Relaxed structures: Pt2Ge on BP(001)

The contact is strained to fit the semiconductor's face, in one or more orientations, and the learned potential PET-MAD chose the terminations. DFT then relaxed each cell, with the semiconductor's middle held.

A periodic cell with two interfaces (B36Ge12P40Pt28), relaxed in r2SCAN:
116
Lattice="-6.4092 0 0 -3.2046 -6.4092 0 2.8544 0.6087 37.9951" pbc="T T T"
B -6.409 -3.205 0
B -3.205 -3.205 0
B -3.205 0 0
B 0 0 0
P -6.409 -4.807 1.133
P -3.205 -4.807 1.133
P -6.409 -1.602 1.133
P -3.205 -1.602 1.133
B -8.012 -4.807 2.266
B -4.807 -4.807 2.266
B -4.807 -1.602 2.266
B -1.602 -1.602 2.266
P -4.807 -3.205 3.399
P -1.602 -3.205 3.399
P -4.807 0 3.399
P -1.602 0 3.399
B -6.409 -3.212 4.536
B -3.204 -3.201 4.535
B -3.205 -0.008 4.537
B 0.001 -0.002 4.537
P -6.407 -4.814 5.673
P -3.203 -4.802 5.671
P -6.408 -1.606 5.664
P -3.207 -1.608 5.677
B -8.009 -4.809 6.811
B -4.805 -4.805 6.812
B -4.813 -1.608 6.806
B -1.597 -1.611 6.8
P -4.795 -0.013 7.937
P -1.61 -0.013 7.928
P -4.821 -3.199 7.956
P -1.591 -3.199 7.952
B 0 -0.031 9.049
B -6.414 -3.206 9.133
B -3.204 -3.179 9.067
B -3.198 0.002 9.085
P -3.205 -4.806 10.09
P -3.18 -1.589 10.217
P -6.408 -4.827 10.251
P -6.4 -1.6 10.264
Pt -1.738 -5.025 11.798
Pt -4.669 -4.935 11.771
Pt -4.746 -1.5 11.829
Pt -1.613 -1.426 11.865
Ge -7.17 -3.46 13.435
Pt -6.368 -6.011 13.624
Ge -3.301 -5.377 13.812
Pt -4.834 -3.242 14.013
Pt -0.964 -1.215 14.486
Ge -3.413 -1.518 15.169
Pt -2.326 -3.672 15.386
Pt -5.207 0.017 15.755
Pt -4.617 -5.234 16.11
Pt -5.757 -2.616 16.51
Ge -6.983 -4.743 16.872
Ge -0.6 -0.76 17.529
Pt -3.107 -0.649 17.568
Ge -4.034 -3.789 18.107
Pt -1.744 -3.001 18.248
Pt -2.429 -5.608 18.933
Pt -5.169 -1.928 19.23
Pt -6.152 -4.694 19.365
Pt -1.445 -0.571 19.979
Ge -3.804 -0.38 20.632
Ge -0.611 -2.864 20.771
Pt -3.013 -2.764 21.034
Ge -3.71 -5.171 21.272
Pt -1.346 -4.986 22.109
Pt 0.511 -1.05 22.088
Pt -5.312 -3.668 22.468
Pt -2.674 -0.018 23.575
Pt -1.912 -2.679 23.775
Ge -4.275 -1.895 23.912
Pt -3.497 -4.937 23.987
Ge -0.371 -0.862 24.432
Ge -6.696 -4.371 24.502
Pt -2.058 -4.265 26.211
Pt -4.877 -4.094 26.194
Pt -2.16 -1.075 26.166
Pt -5.057 -1.026 26.169
P -5.171 -5.812 27.708
P -1.966 -5.843 27.821
P -5.143 -2.57 27.832
P -1.943 -2.624 27.793
B -6.75 -5.782 28.894
B -3.586 -5.822 28.901
B -3.536 -2.597 28.939
B -0.349 -2.592 28.918
P -3.561 -4.213 30.048
P -0.348 -4.201 30.047
P -3.54 -0.98 30.051
P -0.363 -0.994 30.058
B -5.157 -4.189 31.187
B -1.955 -4.196 31.183
B -1.954 -0.984 31.201
B 1.255 -0.978 31.182
P -5.153 -5.788 32.328
P -1.947 -5.791 32.323
P -5.156 -2.585 32.317
P -1.955 -2.593 32.323
B -6.756 -5.801 33.462
B -3.549 -5.8 33.461
B -3.557 -2.595 33.46
B -0.35 -2.595 33.458
P -3.555 -4.198 34.596
P -0.35 -4.198 34.596
P -3.555 -0.994 34.596
P -0.35 -0.994 34.596
B -5.157 -4.198 35.729
B -1.952 -4.198 35.729
B -1.952 -0.994 35.729
B 1.252 -0.994 35.729
P -5.157 -5.8 36.862
P -1.952 -5.8 36.862
P -5.157 -2.596 36.862
P -1.952 -2.596 36.862

A periodic cell with two interfaces (B55Ge17P60Pt38), relaxed in r2SCAN:
170
Lattice="3.2046 6.4092 0 -6.4092 3.2046 0 1.3751 -0.073 44.149" pbc="T T T"
B 0 0 0
B -3.205 3.205 0
B 0 3.205 0
B -3.205 6.409 0
B 0 6.409 0
P 0 1.602 1.133
P -3.205 4.807 1.133
P 0 4.807 1.133
P -3.205 8.011 1.133
P 0 8.011 1.133
B -1.602 1.602 2.266
B -4.807 4.807 2.266
B -1.602 4.807 2.266
B 1.602 4.807 2.266
B -1.602 8.011 2.266
P -4.807 3.205 3.399
P -1.602 3.205 3.399
P 1.602 3.205 3.399
P -1.602 6.409 3.399
P 1.602 6.409 3.399
B -3.205 3.205 4.536
B -0.001 3.203 4.536
B -3.204 6.409 4.535
B -0.001 6.408 4.536
B 3.204 6.409 4.536
P -0.004 1.601 5.674
P -3.207 4.808 5.673
P -0.002 4.805 5.672
P -3.205 8.01 5.672
P -0.004 8.011 5.671
B -1.609 1.604 6.809
B -4.81 4.805 6.808
B -1.605 4.807 6.81
B 1.6 4.806 6.805
B -1.604 8.011 6.809
P -4.809 3.204 7.946
P -1.609 3.205 7.949
P 1.594 3.204 7.941
P -1.604 6.41 7.945
P 1.593 6.407 7.939
B -3.208 3.201 9.09
B -0.008 3.207 9.084
B -3.214 6.413 9.071
B -0.001 6.4 9.085
B 3.196 6.413 9.067
P -0.012 1.603 10.214
P -3.213 4.813 10.212
P -0.019 4.805 10.229
P -3.216 8.02 10.193
P 0.008 7.995 10.22
B -4.819 4.81 11.349
B 1.601 4.829 11.347
B -1.617 7.984 11.316
B -1.589 1.608 11.387
B -1.632 4.809 11.381
P -4.806 3.165 12.399
P 1.614 3.225 12.445
P -1.642 3.209 12.521
P -1.64 6.42 12.5
P 1.601 6.417 12.514
Pt 3.289 6.135 14.023
Pt -3.324 3.072 14.134
Pt 0.045 3.56 14.055
Pt -3.266 6.292 14.116
Pt -0.026 6.426 14.079
Ge -5.12 4.76 15.142
Pt 1.561 4.974 15.842
Ge -1.513 2.566 15.882
Pt -1.557 5.001 15.939
Ge 0.089 6.654 16.796
Pt -3.79 2.75 16.881
Pt -0.233 0.888 17.051
Pt -3.995 5.647 17.116
Ge -2.816 7.912 17.134
Pt -1.698 6.154 18.619
Pt 1.45 4.641 18.713
Ge 0.346 2.423 18.832
Ge -2.904 3.933 18.856
Pt 0.834 7.423 19.03
Pt -2.353 9.011 19.32
Pt -0.801 4.138 20.309
Pt -3.977 5.705 20.344
Ge -1.155 7.161 20.731
Ge 1.864 5.714 20.774
Pt -0.191 1.478 21.048
Pt -3.291 2.974 21.09
Pt -2.541 8.67 22.442
Pt 1.23 4.158 22.537
Ge -4.55 4.649 22.541
Pt -1.965 5.777 22.55
Ge -1.244 3.242 22.625
Pt 0.659 7.015 22.602
Pt -3.314 2.947 24.12
Pt -0.241 1.466 24.151
Ge 2.059 5.492 24.39
Ge -1.438 7.221 24.431
Pt -3.951 5.798 24.601
Pt -0.704 4.255 24.839
Pt 0.66 7.034 25.752
Pt -2.339 9.19 25.913
Ge -2.879 4.088 26.209
Ge 0.431 2.348 26.346
Pt 1.683 4.459 26.632
Pt -1.989 6.41 26.716
Pt -0.962 4.009 27.839
Pt -3.387 2.362 27.893
Pt -0.597 1.01 28.14
Pt -4.069 5.183 28.209
Ge 0.197 6.305 28.161
Ge -2.672 8.327 28.21
Pt 1.619 4.731 29.414
Ge 0.629 2.58 29.862
Pt -1.961 6.385 29.978
Pt -1.77 2.792 30.131
Pt -4.704 3.121 30.123
P -1.837 4.679 31.537
P 1.405 5.277 31.652
P -1.791 7.919 31.674
P 1.327 1.468 31.773
P 1.377 7.645 31.83
B -0.234 4.791 32.713
B -3.406 4.748 32.758
B 2.989 4.813 32.772
B -0.23 1.465 32.905
B -0.241 7.886 32.862
P -3.42 3.134 33.926
P -0.215 3.159 33.892
P -3.439 6.366 33.89
P -0.266 6.309 33.982
P 3.008 6.316 34.027
B 1.377 3.141 35.046
B -5.002 3.13 35.108
B -1.818 3.144 35.053
B -1.86 6.342 35.083
B 1.368 6.316 35.098
P -1.827 1.532 36.203
P 1.384 1.542 36.206
P -1.843 4.735 36.207
P 1.373 4.725 36.217
P -1.82 7.936 36.225
B -0.223 1.535 37.338
B -3.433 4.738 37.349
B -0.233 4.729 37.343
B 2.979 4.732 37.349
B -0.22 7.939 37.351
P -3.434 3.134 38.48
P -0.23 3.132 38.48
P -3.427 6.337 38.485
P -0.221 6.334 38.479
P 2.979 6.339 38.475
B -5.035 3.131 39.614
B -1.831 3.131 39.615
B 1.375 3.132 39.615
B -1.825 6.337 39.616
B 1.38 6.336 39.614
P -1.829 1.529 40.75
P 1.375 1.529 40.75
P -1.829 4.734 40.75
P 1.375 4.734 40.75
P -1.829 7.939 40.75
B -0.227 1.529 41.883
B -3.432 4.734 41.883
B -0.227 4.734 41.883
B 2.977 4.734 41.883
B -0.227 7.938 41.883
P -3.432 3.132 43.016
P -0.227 3.132 43.016
P -3.432 6.336 43.016
P -0.227 6.336 43.016
P 2.977 6.336 43.016
